Relaxed crystal structures

RbHo(SO4)2 (P-3m1), relaxed in r2SCAN:
{"group": "P-3m1", "cell": {"a": 5.409, "c": 8.078}, "sites": [["Rb", "1a", 0, 0, 0], ["Ho", "1b", 0, 0, 0.5], ["S", "2d", "1/3", "2/3", 0.2656], ["O", "2d", "1/3", "2/3", 0.0872], ["O", "6i", 0.1854, 0.8146, 0.3314]]}

RbAl(SO4)2 (P-3), relaxed in r2SCAN:
{"group": "P-3", "cell": {"a": 4.75, "c": 8.329}, "sites": [["Rb", "1a", 0, 0, 0], ["Al", "1b", 0, 0, 0.5], ["S", "2d", "1/3", "2/3", 0.3067], ["O", "2d", "1/3", "2/3", 0.1329], ["O", "6g", 0.2782, 0.3494, 0.3664]]}

RbBe2AlF8 (P-3), relaxed in r2SCAN:
{"group": "P-3", "cell": {"a": 4.785, "c": 8.125}, "sites": [["Rb", "1a", 0, 0, 0], ["Al", "1b", 0, 0, 0.5], ["Be", "2d", "1/3", "2/3", 0.2986], ["F", "2d", "1/3", "2/3", 0.1162], ["F", "6g", 0.266, 0.3319, 0.3695]]}

CsLi(BF4)2 (P-4), relaxed in r2SCAN:
{"group": "P-4", "cell": {"a": 5.185, "c": 8.621}, "sites": [["Li", "1a", 0, 0, 0], ["Cs", "1b", 0, 0, 0.5], ["B", "2g", 0.5, 0, 0.2267], ["F", "4h", 0.2801, 0.0328, 0.1318], ["F", "4h", 0.5318, 0.2161, 0.3198]]}
